Relaxed structures from a DFT study of Te on Se's site in free-standing monolayer InSe

They can include metastable forms and reference structures, such as a clean host or a free molecule. Learned potentials proposed many of the starting structures, and made any amorphous part.

A slab (In72Se71Te), relaxed in HSE06:
144
Lattice="24.2335 0 0 -12.1167 20.9868 0 0 0 21" pbc="T T F"
Se 4.031 2.334 7.737
Se 8.077 2.33 7.705
Se 12.116 2.33 7.699
Se 16.156 2.33 7.704
Se 20.201 2.334 7.733
Se -2.018 5.823 7.736
Se 2.017 5.822 7.737
Se 6.057 5.829 7.708
Se 10.096 5.829 7.698
Se 14.136 5.829 7.698
Se 18.176 5.829 7.707
Se -4.038 9.328 7.705
Se 0 9.321 7.718
Se 4.037 9.328 7.705
Se 8.077 9.327 7.699
Se 12.117 9.327 7.696
Se 16.156 9.327 7.698
Se -6.057 12.826 7.7
Se -2.019 12.824 7.707
Se 2.018 12.824 7.707
Se 6.056 12.826 7.699
Se 10.097 12.826 7.698
Se 14.136 12.826 7.699
Se -8.077 16.324 7.705
Se -4.04 16.324 7.707
Se 0 16.323 7.705
Se 4.04 16.324 7.706
Se 8.077 16.325 7.704
Se 12.116 16.325 7.707
Se -10.103 19.826 7.736
Se -6.064 19.824 7.718
Se -2.021 19.821 7.707
Se 2.021 19.821 7.706
Se 6.063 19.824 7.716
Se 10.103 19.826 7.737
Se 0 2.332 7.788
In 4.039 0 8.984
In 8.078 0.001 8.964
In 12.116 0 8.957
In 16.155 0.001 8.963
In 20.193 0 8.982
In 2.031 3.504 9.017
In 6.065 3.5 8.966
In 10.099 3.498 8.953
In 14.134 3.498 8.953
In 18.168 3.5 8.964
In 22.202 3.504 9.015
In 0 6.996 8.985
In 4.044 7 8.966
In 8.079 6.997 8.955
In 12.116 6.996 8.95
In 16.154 6.997 8.954
In 20.189 7 8.966
In -6.06 10.495 8.954
In -2.021 10.493 8.964
In 2.02 10.493 8.964
In 6.059 10.495 8.954
In 10.098 10.493 8.95
In 14.135 10.493 8.95
In -8.077 13.99 8.954
In -4.04 13.991 8.958
In 0 13.991 8.959
In 4.039 13.991 8.957
In 8.077 13.99 8.953
In 12.116 13.989 8.955
In -6.059 17.488 8.964
In -2.019 17.489 8.96
In 2.019 17.489 8.959
In 6.059 17.488 8.963
In 10.096 17.482 8.966
In 14.137 17.482 8.966
In 12.117 20.974 9.018
In 12.117 6.998 11.749
In 10.099 10.493 11.749
In 14.134 10.493 11.749
In 8.083 0 11.763
In 12.117 0 11.756
In 16.15 0 11.762
In 2.076 3.531 11.817
In 6.088 3.502 11.764
In 10.105 3.499 11.752
In 14.128 3.499 11.752
In 18.145 3.502 11.762
In 22.158 3.531 11.813
In 0 7.003 11.783
In 4.057 7.019 11.764
In 8.084 6.999 11.753
In 16.149 6.999 11.753
In 20.176 7.019 11.763
In -6.064 10.5 11.752
In -2.023 10.498 11.763
In 2.022 10.498 11.763
In 6.063 10.5 11.752
In -8.075 13.984 11.752
In -4.039 13.991 11.757
In 0 13.993 11.758
In 4.039 13.991 11.756
In 8.075 13.984 11.752
In 12.117 13.984 11.753
In -6.056 17.484 11.763
In -2.018 17.488 11.758
In 2.018 17.488 11.758
In 6.056 17.484 11.762
In 10.087 17.462 11.764
In 14.147 17.462 11.763
In 12.117 20.925 11.817
In -8.07 20.984 11.783
In 8.071 20.983 11.781
Se 4.093 2.331 13.038
Se 8.099 2.331 13.018
Se 12.117 2.331 13.01
Se 16.134 2.331 13.017
Se 20.141 2.331 13.036
Se 6.07 5.837 13.015
Se 10.102 5.831 13.006
Se 14.132 5.831 13.005
Se 18.163 5.836 13.014
Se -2.046 5.877 13.037
Se 2.045 5.878 13.039
Se -4.05 9.346 13.018
Se 0 9.342 13.021
Se 4.049 9.347 13.018
Se 8.081 9.331 13.006
Se 12.117 9.327 13.004
Se 16.152 9.33 13.006
Se -6.058 12.825 13.011
Se -2.02 12.83 13.013
Se 2.019 12.83 13.013
Se 6.058 12.826 13.01
Se 10.096 12.821 13.006
Se 14.137 12.821 13.006
Se -8.067 16.305 13.018
Se -4.035 16.321 13.014
Se 0 16.323 13.013
Se 4.035 16.321 13.013
Se 8.067 16.305 13.017
Se 12.117 16.31 13.015
Se -10.069 19.776 13.037
Se -6.046 19.814 13.022
Se -2.015 19.818 13.013
Se 2.015 19.819 13.013
Se 6.046 19.814 13.02
Se 10.069 19.776 13.037
Te 0 2.334 13.304

A slab (In72Se71Te, charge -1, net moment 1 μB), relaxed in r2SCAN+rVV10:
144
Lattice="24.0428 0 0 -12.0214 20.8217 0 0 0 21" pbc="T T F"
Se 4.002 2.317 7.722
Se 8.017 2.313 7.689
Se 12.025 2.313 7.684
Se 16.033 2.312 7.69
Se 20.048 2.317 7.724
Se -1.999 5.777 7.723
Se 2.005 5.777 7.722
Se 6.011 5.784 7.691
Se 10.021 5.784 7.682
Se 14.029 5.784 7.683
Se 18.036 5.785 7.692
Se 0.003 9.248 7.704
Se -4.002 9.256 7.689
Se 4.009 9.257 7.688
Se 8.016 9.256 7.682
Se 12.025 9.256 7.679
Se 16.033 9.255 7.683
Se -6.006 12.727 7.684
Se -2 12.724 7.692
Se 2.005 12.724 7.692
Se 6.012 12.728 7.684
Se 10.02 12.727 7.684
Se 14.028 12.727 7.683
Se -8.01 16.198 7.69
Se -4.005 16.198 7.693
Se 0.003 16.196 7.691
Se 4.011 16.198 7.694
Se 8.016 16.199 7.69
Se 12.025 16.197 7.692
Se -10.021 19.672 7.723
Se -6.014 19.67 7.704
Se -2.003 19.666 7.693
Se 2.009 19.666 7.694
Se 6.019 19.669 7.705
Se 10.028 19.673 7.725
Se 0.006 2.317 7.771
In 4.01 0.001 8.993
In 8.018 0.003 8.971
In 12.024 0.002 8.965
In 16.031 0.002 8.973
In 20.037 0.001 8.994
In -2.009 3.477 9.023
In 2.02 3.479 9.025
In 6.022 3.473 8.972
In 10.023 3.472 8.959
In 14.027 3.471 8.96
In 18.029 3.474 8.972
In -4.01 6.947 8.973
In 0.003 6.942 8.993
In 4.016 6.949 8.972
In 8.019 6.943 8.959
In 12.024 6.943 8.956
In 16.03 6.943 8.962
In -6.008 10.414 8.96
In -2.002 10.412 8.971
In 2.008 10.412 8.971
In 6.015 10.414 8.959
In 10.021 10.412 8.956
In 14.028 10.412 8.956
In -8.01 13.882 8.96
In -4.004 13.882 8.965
In 0.003 13.883 8.968
In 4.01 13.882 8.965
In 8.017 13.882 8.96
In 12.025 13.881 8.962
In -10.014 17.345 8.973
In 10.02 17.345 8.972
In -6.008 17.352 8.971
In -2 17.353 8.968
In 2.006 17.352 8.968
In 6.014 17.352 8.973
In -12.017 20.814 9.024
In 10.029 3.474 11.746
In 14.02 3.473 11.747
In 8.023 6.945 11.746
In 12.024 6.944 11.743
In 16.025 6.946 11.75
In -6.014 10.419 11.747
In 6.02 10.419 11.746
In 10.022 10.411 11.744
In 14.026 10.411 11.744
In -8.009 13.875 11.747
In 8.015 13.875 11.748
In 12.024 13.876 11.75
In 8.022 0.002 11.759
In 12.024 0.002 11.753
In 16.027 0.001 11.761
In 2.064 3.505 11.812
In 6.044 3.477 11.758
In 18.005 3.477 11.759
In 21.985 3.504 11.81
In 0.002 6.949 11.78
In 4.03 6.966 11.758
In 20.018 6.965 11.759
In -2.003 10.417 11.759
In 2.009 10.416 11.759
In -4.004 13.883 11.753
In 0.003 13.884 11.755
In 4.01 13.882 11.753
In -6.005 17.349 11.759
In 6.011 17.349 11.761
In 10.011 17.324 11.758
In 14.037 17.324 11.759
In -1.999 17.352 11.755
In 2.005 17.352 11.756
In -8.006 20.819 11.781
In 8.01 20.819 11.781
In 12.024 20.76 11.811
Se 8.039 2.315 13.035
Se 12.024 2.315 13.028
Se 16.01 2.315 13.036
Se 6.025 5.792 13.031
Se 10.024 5.787 13.023
Se 14.023 5.787 13.023
Se 18.023 5.792 13.034
Se -4.015 9.275 13.036
Se 0.003 9.27 13.04
Se 4.021 9.275 13.035
Se 8.02 9.258 13.022
Se 12.024 9.255 13.021
Se 16.028 9.259 13.023
Se -6.008 12.726 13.028
Se -2.001 12.73 13.032
Se 2.007 12.73 13.032
Se 6.014 12.726 13.028
Se 10.02 12.721 13.023
Se 14.029 12.721 13.023
Se -8 16.178 13.036
Se -4 16.194 13.032
Se 0.003 16.196 13.032
Se 4.006 16.193 13.032
Se 8.007 16.178 13.037
Se 12.024 16.182 13.035
Se -5.995 19.659 13.04
Se -1.997 19.664 13.032
Se 2.002 19.664 13.032
Se 6.001 19.659 13.043
Se 4.066 2.314 13.056
Se 19.984 2.315 13.056
Se -2.029 5.833 13.056
Se 2.034 5.834 13.055
Se -9.988 19.619 13.056
Se 9.993 19.619 13.055
Te 0.004 2.317 13.321

A slab (In72Se71Te, charge -2), relaxed in r2SCAN+rVV10:
144
Lattice="24.0428 0 0 -12.0214 20.8217 0 0 0 21" pbc="T T F"
Se 4.004 2.326 7.737
Se 8.014 2.319 7.706
Se 12.023 2.317 7.688
Se 16.031 2.315 7.686
Se 20.052 2.321 7.716
Se -1.992 5.781 7.727
Se 2.013 5.774 7.736
Se 6.017 5.786 7.713
Se 10.021 5.786 7.693
Se 14.029 5.787 7.687
Se 18.04 5.787 7.685
Se 0.011 9.25 7.702
Se -3.997 9.258 7.682
Se 4.013 9.251 7.704
Se 8.019 9.255 7.692
Se 12.026 9.256 7.683
Se 16.035 9.257 7.68
Se -6.003 12.729 7.68
Se -1.995 12.725 7.688
Se 2.011 12.722 7.694
Se 6.015 12.725 7.687
Se 10.024 12.726 7.688
Se 14.031 12.729 7.682
Se -8.006 16.201 7.685
Se -4.003 16.203 7.69
Se 0.005 16.198 7.69
Se 4.014 16.197 7.692
Se 8.017 16.196 7.687
Se 12.029 16.199 7.687
Se -10.014 19.676 7.729
Se -6.009 19.676 7.706
Se -2.002 19.672 7.696
Se 2.009 19.669 7.692
Se 6.021 19.671 7.696
Se 10.033 19.675 7.717
Se 0.017 2.322 7.766
In 4.017 0.007 9
In 8.02 0.006 8.981
In 12.026 0.005 8.969
In 16.034 0.004 8.968
In 20.041 0.003 8.985
In -2.004 3.475 9.015
In 2.017 3.478 9.043
In 6.021 3.477 8.994
In 10.025 3.474 8.971
In 14.027 3.473 8.962
In 18.029 3.477 8.966
In 0.011 6.947 8.997
In 4.019 6.946 8.992
In 8.025 6.946 8.977
In 12.026 6.945 8.964
In 16.035 6.945 8.96
In -4.008 6.951 8.968
In -6.004 10.415 8.954
In -1.997 10.412 8.967
In 2.011 10.412 8.978
In 6.018 10.415 8.97
In 10.025 10.412 8.964
In 14.031 10.414 8.957
In -8.007 13.885 8.956
In -4 13.885 8.959
In 0.007 13.884 8.966
In 4.014 13.882 8.967
In 8.018 13.881 8.962
In 12.029 13.884 8.961
In -10.01 17.345 8.971
In 10.022 17.346 8.967
In -6.006 17.356 8.97
In -1.998 17.356 8.967
In 2.009 17.354 8.966
In 6.017 17.354 8.968
In -12.017 20.818 9.017
In -6.007 10.42 11.745
In 14.032 10.415 11.748
In -8.004 13.879 11.747
In 4.023 0.002 11.791
In 8.027 0.004 11.772
In 12.03 0.005 11.76
In 16.032 0.003 11.76
In 20.035 0 11.776
In 2.068 3.508 11.828
In 6.05 3.48 11.783
In 10.036 3.477 11.763
In 14.026 3.475 11.753
In 18.011 3.48 11.756
In 21.989 3.504 11.804
In 8.03 6.95 11.769
In 12.029 6.947 11.755
In 16.034 6.948 11.751
In -4.021 6.969 11.758
In 0.009 6.954 11.787
In 4.035 6.97 11.781
In -1.997 10.419 11.759
In 2.013 10.419 11.769
In 6.026 10.423 11.761
In 10.028 10.414 11.755
In -3.999 13.886 11.75
In 0.008 13.887 11.756
In 4.015 13.886 11.759
In 8.019 13.879 11.753
In 12.031 13.881 11.753
In -10 17.324 11.76
In 10.016 17.328 11.757
In -6.001 17.352 11.762
In -1.994 17.355 11.758
In 2.01 17.355 11.757
In 6.015 17.353 11.759
In 12.025 20.761 11.806
Se 12.034 2.316 13.04
Se 16.018 2.316 13.037
Se 10.034 5.79 13.042
Se 14.033 5.79 13.028
Se 18.03 5.793 13.036
Se -4.01 9.277 13.037
Se 0.005 9.274 13.049
Se 8.027 9.265 13.041
Se 12.032 9.26 13.031
Se 16.036 9.262 13.025
Se -6.003 12.728 13.025
Se -1.997 12.733 13.032
Se 2.011 12.735 13.038
Se 6.019 12.733 13.039
Se 10.026 12.727 13.028
Se 14.035 12.726 13.026
Se -7.996 16.18 13.04
Se -3.996 16.195 13.034
Se 0.007 16.198 13.034
Se 4.011 16.198 13.035
Se 8.011 16.184 13.038
Se 12.028 16.187 13.038
Se -1.99 19.665 13.04
Se 2.009 19.666 13.035
Se 6.007 19.662 13.042
Se 4.067 2.315 13.075
Se 8.048 2.315 13.053
Se 19.99 2.315 13.053
Se -2.025 5.832 13.051
Se 2.034 5.836 13.073
Se 6.032 5.797 13.055
Se 4.025 9.282 13.051
Se -9.987 19.622 13.054
Se 9.995 19.624 13.054
Se -5.992 19.659 13.052
Te 0.003 2.315 13.32

A slab (In72Se71Te, charge +1, net moment 1 μB), relaxed in HSE06:
144
Lattice="24.2335 0 0 -12.1167 20.9868 0 0 0 21" pbc="T T F"
Se 8.079 2.336 7.698
Se 12.116 2.33 7.691
Se 16.153 2.33 7.697
Se 20.196 2.34 7.729
Se 4.033 2.355 7.719
Se -2.021 5.827 7.729
Se 2.016 5.825 7.732
Se 6.056 5.834 7.699
Se 10.095 5.828 7.689
Se 14.135 5.827 7.691
Se 18.174 5.828 7.7
Se -4.035 9.324 7.699
Se -0.001 9.321 7.712
Se 4.033 9.328 7.697
Se 8.071 9.323 7.69
Se 12.111 9.32 7.689
Se 16.158 9.32 7.692
Se -6.044 12.812 7.682
Se -2.019 12.821 7.703
Se 2.016 12.821 7.699
Se 6.051 12.824 7.695
Se 10.079 12.811 7.679
Se 14.135 12.804 7.683
Se -4.023 16.316 7.689
Se 0.002 16.32 7.697
Se 4.032 16.322 7.699
Se 8.054 16.316 7.686
Se -6.048 19.832 7.705
Se -2.016 19.819 7.7
Se 2.019 19.82 7.698
Se 6.053 19.822 7.711
Se 10.082 19.836 7.726
Se -0.006 2.354 7.769
Se -8.051 16.306 7.798
Se 12.087 16.306 7.802
Se -10.106 19.855 7.84
In 10.106 3.502 8.948
In 14.132 3.497 8.948
In 8.081 6.994 8.949
In 12.115 6.986 8.945
In 6.054 10.49 8.948
In 10.088 10.475 8.944
In 14.134 10.462 8.945
In 18.179 10.478 8.949
In 8.065 13.982 8.948
In 14.136 17.477 8.91
In 8.104 0.016 8.958
In 12.122 0.005 8.953
In 16.144 0.005 8.959
In 20.163 0.015 8.979
In 24.166 0.042 9.016
In 4.101 0.051 8.979
In 2.029 3.517 9.013
In 6.075 3.515 8.959
In 18.158 3.503 8.962
In 22.189 3.519 9.012
In -0.004 7 8.98
In 4.044 7.005 8.961
In 16.151 6.987 8.95
In 20.184 6.998 8.962
In -2.02 10.489 8.961
In 2.019 10.493 8.96
In 12.102 13.906 8.952
In 16.167 13.908 8.952
In -4.032 13.984 8.953
In 0.003 13.989 8.955
In 4.031 13.989 8.953
In -5.987 17.513 8.962
In -2.004 17.489 8.954
In 2.016 17.491 8.955
In 6.038 17.489 8.958
In 10.018 17.507 8.963
In 10.112 3.503 11.748
In 14.126 3.498 11.749
In 8.085 6.997 11.749
In 12.115 6.987 11.745
In 6.058 10.494 11.748
In 10.089 10.475 11.745
In 14.133 10.461 11.746
In 12.102 13.9 11.746
In 16.169 13.903 11.747
In 8.063 13.976 11.748
In 4.107 0.048 11.775
In 8.108 0.015 11.76
In 12.122 0.004 11.753
In 16.139 0.004 11.76
In 20.156 0.01 11.779
In 2.072 3.541 11.814
In 6.098 3.517 11.759
In 18.136 3.505 11.761
In 22.147 3.541 11.813
In -0.004 7.007 11.779
In 4.057 7.024 11.759
In 16.147 6.989 11.75
In 20.171 7.016 11.761
In -2.021 10.494 11.76
In 2.02 10.497 11.76
In 18.175 10.483 11.75
In -4.032 13.984 11.754
In 0.003 13.991 11.755
In 4.031 13.989 11.753
In -5.984 17.509 11.758
In -2.002 17.488 11.756
In 2.015 17.49 11.755
In 6.034 17.485 11.76
In 10.007 17.485 11.756
In 14.147 17.454 11.81
In 12.048 20.979 11.812
Se -8.041 16.287 12.92
Se 12.087 16.291 12.909
Se -10.075 19.808 12.922
Se 8.101 2.337 13.016
Se 12.116 2.331 13.01
Se 16.131 2.331 13.018
Se 20.136 2.335 13.037
Se 4.096 2.351 13.046
Se 6.069 5.841 13.014
Se 10.099 5.83 13.005
Se 14.129 5.828 13.005
Se 18.161 5.835 13.015
Se -2.047 5.88 13.037
Se 2.043 5.88 13.034
Se -4.047 9.342 13.018
Se -0.001 9.341 13.021
Se 4.046 9.346 13.018
Se 8.075 9.326 13.005
Se 12.11 9.32 13.002
Se 16.154 9.323 13.005
Se -6.045 12.811 13.022
Se -2.019 12.828 13.01
Se 2.017 12.828 13.013
Se 6.053 12.822 13.006
Se 10.078 12.806 13.015
Se 14.135 12.799 13.013
Se -4.018 16.313 13.024
Se 0.002 16.32 13.013
Se 4.027 16.317 13.013
Se 8.044 16.295 13.028
Se -6.031 19.823 13.026
Se -2.01 19.817 13.012
Se 2.012 19.817 13.013
Se 6.034 19.812 13.021
Se 10.046 19.783 13.04
Te -0.004 2.354 13.321

A slab (In72Se71Te, charge +1, net moment 1 μB), relaxed in rev-vdW-DF2:
144
Lattice="24.2958 0 0 -12.1479 21.0408 0 0 0 21" pbc="T T F"
Se 8.096 9.358 7.647
Se 12.142 9.361 7.641
Se 16.195 9.363 7.645
Se -6.069 12.864 7.644
Se 6.069 12.869 7.649
Se 10.112 12.861 7.645
Se 8.094 2.346 7.652
Se 12.139 2.341 7.662
Se 16.195 2.341 7.672
Se 20.254 2.349 7.683
Se -0.004 2.357 7.724
Se 4.04 2.36 7.687
Se -2.028 5.842 7.691
Se 2.021 5.842 7.693
Se 6.073 5.852 7.657
Se 10.116 5.853 7.652
Se 14.167 5.856 7.665
Se 18.219 5.854 7.667
Se -4.054 9.362 7.659
Se -0.006 9.354 7.693
Se 4.049 9.359 7.676
Se -2.029 12.87 7.662
Se 2.02 12.872 7.676
Se 14.17 12.859 7.654
Se -8.09 16.369 7.694
Se -4.044 16.373 7.656
Se -0.004 16.377 7.656
Se 4.045 16.377 7.656
Se 8.083 16.372 7.653
Se 12.135 16.369 7.697
Se -10.133 19.898 7.73
Se -6.073 19.888 7.683
Se -2.029 19.879 7.655
Se 2.021 19.877 7.662
Se 6.074 19.881 7.664
Se 10.118 19.892 7.699
In 12.142 0.002 8.948
In 10.114 3.518 8.942
In 14.163 3.514 8.939
In 8.096 7.025 8.944
In 12.135 7.029 8.937
In 16.193 7.032 8.941
In -6.082 10.531 8.942
In 6.084 10.535 8.942
In 10.119 10.524 8.938
In 14.166 10.516 8.938
In -4.055 14.036 8.948
In 4.055 14.044 8.947
In 8.092 14.032 8.941
In 12.136 14.005 8.942
In 16.202 14.007 8.942
In 4.066 0.03 8.973
In 8.112 0.019 8.955
In 16.193 -0.001 8.952
In 20.226 0.015 8.973
In 24.273 0.024 9.004
In 2.029 3.519 9.008
In 6.084 3.521 8.955
In 18.219 3.517 8.952
In 22.256 3.519 9.006
In -4.056 7.029 8.953
In -0.005 7.012 8.972
In 4.058 7.017 8.954
In -2.04 10.536 8.953
In 2.026 10.533 8.952
In -0.01 14.046 8.95
In -10.125 17.534 8.95
In -6.051 17.545 8.954
In -2.023 17.546 8.951
In 2.021 17.54 8.95
In 6.064 17.543 8.953
In 10.09 17.54 8.952
In 10.121 3.519 11.75
In 14.158 3.514 11.75
In 12.136 7.03 11.745
In 16.19 7.033 11.75
In 6.088 10.539 11.749
In 10.121 10.522 11.744
In 14.166 10.514 11.744
In 18.21 10.534 11.748
In 8.09 14.025 11.748
In 12.136 13.999 11.749
In 16.205 14 11.749
In 4.072 0.025 11.781
In 8.117 0.018 11.762
In 12.143 0.001 11.755
In 20.219 0.01 11.778
In 2.068 3.541 11.816
In 6.107 3.524 11.76
In 18.197 3.518 11.759
In 22.217 3.539 11.814
In -4.069 7.046 11.759
In -0.005 7.019 11.78
In 4.071 7.034 11.761
In 8.101 7.027 11.751
In -2.042 10.539 11.762
In 2.027 10.537 11.763
In -4.055 14.035 11.755
In -0.01 14.047 11.758
In 4.055 14.044 11.755
In -6.048 17.54 11.762
In -2.022 17.544 11.757
In 2.02 17.539 11.757
In 6.061 17.539 11.76
In 10.08 17.518 11.759
In 14.181 17.512 11.763
In 4.04 21.038 11.761
In 12.123 21.015 11.813
Se 12.141 2.344 13.034
Se 16.175 2.343 13.035
Se 10.123 5.855 13.038
Se 14.163 5.857 13.023
Se 18.207 5.86 13.038
Se -4.067 9.377 13.049
Se -0.007 9.373 13.035
Se 4.062 9.376 13.034
Se 8.101 9.362 13.042
Se 12.143 9.361 13.042
Se 16.191 9.364 13.043
Se -2.03 12.874 13.047
Se 2.022 12.877 13.033
Se 6.072 12.867 13.046
Se 10.111 12.855 13.042
Se 14.17 12.853 13.034
Se -8.082 16.348 13.016
Se 12.134 16.353 13.007
Se -10.103 19.847 13.028
Se -6.056 19.877 13.046
Se 2.016 19.875 13.046
Se 8.116 2.348 13.059
Se 20.192 2.345 13.074
Se 4.102 2.355 13.074
Se -2.056 5.894 13.067
Se 2.048 5.897 13.067
Se 6.086 5.859 13.052
Se -6.072 12.861 13.053
Se -4.039 16.367 13.054
Se -0.003 16.377 13.052
Se 4.041 16.373 13.052
Se 8.074 16.351 13.054
Se 10.083 19.839 13.058
Se -2.022 19.876 13.055
Se 6.056 19.87 13.062
Te -0.005 2.354 13.359

A slab (In72Se71Te), relaxed in rev-vdW-DF2:
144
Lattice="24.2958 0 0 -12.1479 21.0408 0 0 0 21" pbc="T T F"
Se -0.001 2.338 7.744
Se 4.041 2.34 7.691
Se 8.099 2.336 7.661
Se 12.148 2.336 7.658
Se 16.197 2.336 7.662
Se 20.254 2.341 7.691
Se -2.024 5.837 7.691
Se 2.022 5.837 7.691
Se 6.074 5.845 7.664
Se 10.123 5.845 7.66
Se 14.172 5.845 7.66
Se 18.222 5.844 7.665
Se 0 9.346 7.673
Se -4.048 9.353 7.661
Se 4.048 9.353 7.661
Se 8.099 9.352 7.66
Se 12.148 9.352 7.661
Se 16.197 9.352 7.661
Se -6.072 12.86 7.659
Se -2.024 12.858 7.666
Se 2.024 12.858 7.666
Se 6.072 12.86 7.66
Se 10.123 12.858 7.661
Se 14.173 12.859 7.661
Se -8.098 16.366 7.662
Se -4.05 16.367 7.667
Se 0 16.365 7.667
Se 4.049 16.366 7.667
Se 8.096 16.366 7.662
Se 12.148 16.365 7.665
Se -10.131 19.878 7.691
Se -6.08 19.875 7.673
Se -2.026 19.872 7.666
Se 2.026 19.871 7.667
Se 6.078 19.874 7.674
Se 10.128 19.877 7.69
In 10.124 3.507 8.948
In 14.171 3.506 8.948
In 12.148 7.014 8.95
In -6.074 10.522 8.949
In 6.074 10.522 8.949
In -8.097 14.027 8.949
In 8.098 14.026 8.95
In 4.047 -0.001 8.974
In 8.097 0.001 8.955
In 12.147 0.001 8.953
In 16.196 0.002 8.958
In 20.244 0.001 8.972
In 2.036 3.514 9.008
In 6.08 3.509 8.955
In 18.215 3.508 8.958
In 22.259 3.513 9.01
In -0.002 7.014 8.974
In 4.054 7.019 8.957
In 8.1 7.014 8.951
In 16.195 7.015 8.951
In 20.241 7.019 8.957
In -2.026 10.52 8.956
In 2.026 10.52 8.956
In 10.123 10.52 8.951
In 14.172 10.52 8.951
In -4.05 14.027 8.953
In 0 14.027 8.956
In 4.049 14.027 8.954
In 12.148 14.026 8.952
In -10.122 17.529 8.956
In -6.075 17.535 8.956
In -2.025 17.534 8.956
In 2.024 17.534 8.957
In 6.075 17.533 8.958
In 10.121 17.527 8.957
In 12.145 21.027 9.008
In 8.105 0.001 11.762
In 12.148 0 11.76
In 16.192 -0.001 11.764
In 2.074 3.536 11.815
In 6.102 3.511 11.76
In 10.131 3.509 11.754
In 14.164 3.509 11.754
In 18.191 3.512 11.763
In 22.216 3.539 11.817
In 0.001 7.021 11.78
In 4.068 7.037 11.761
In 8.104 7.017 11.758
In 12.148 7.016 11.756
In 16.191 7.018 11.758
In 20.227 7.037 11.762
In -6.08 10.527 11.755
In -2.028 10.525 11.762
In 2.028 10.525 11.763
In 6.08 10.527 11.755
In 10.125 10.519 11.757
In 14.17 10.519 11.757
In -8.096 14.019 11.755
In -4.05 14.027 11.76
In 0 14.03 11.762
In 4.05 14.027 11.761
In 8.096 14.019 11.756
In 12.148 14.02 11.759
In -6.071 17.529 11.763
In -2.023 17.533 11.763
In 2.023 17.533 11.763
In 6.071 17.529 11.765
In 10.113 17.505 11.762
In 14.183 17.506 11.761
In -8.09 21.038 11.779
In 8.095 21.037 11.779
In 12.148 20.981 11.815
Se 12.148 2.338 13.049
Se 10.127 5.845 13.046
Se 14.169 5.845 13.046
Se 8.101 9.354 13.047
Se 12.148 9.351 13.049
Se 16.195 9.354 13.047
Se -6.074 12.858 13.05
Se 10.122 12.855 13.048
Se 14.174 12.855 13.048
Se 4.103 2.337 13.07
Se 8.119 2.338 13.053
Se 16.176 2.337 13.054
Se 20.192 2.336 13.072
Se 6.084 5.85 13.051
Se -2.05 5.893 13.072
Se 2.051 5.891 13.071
Se 18.212 5.851 13.052
Se -4.059 9.37 13.054
Se 0 9.365 13.055
Se 4.059 9.369 13.054
Se -2.025 12.862 13.051
Se 2.025 12.862 13.051
Se 6.074 12.858 13.05
Se -8.088 16.348 13.054
Se 8.088 16.347 13.055
Se -4.046 16.363 13.052
Se 0 16.365 13.054
Se 4.046 16.363 13.053
Se 12.148 16.354 13.052
Se -10.095 19.826 13.07
Se 10.096 19.825 13.071
Se -6.062 19.865 13.056
Se -2.021 19.87 13.052
Se 2.02 19.87 13.052
Se 6.063 19.866 13.056
Te -0.001 2.338 13.342
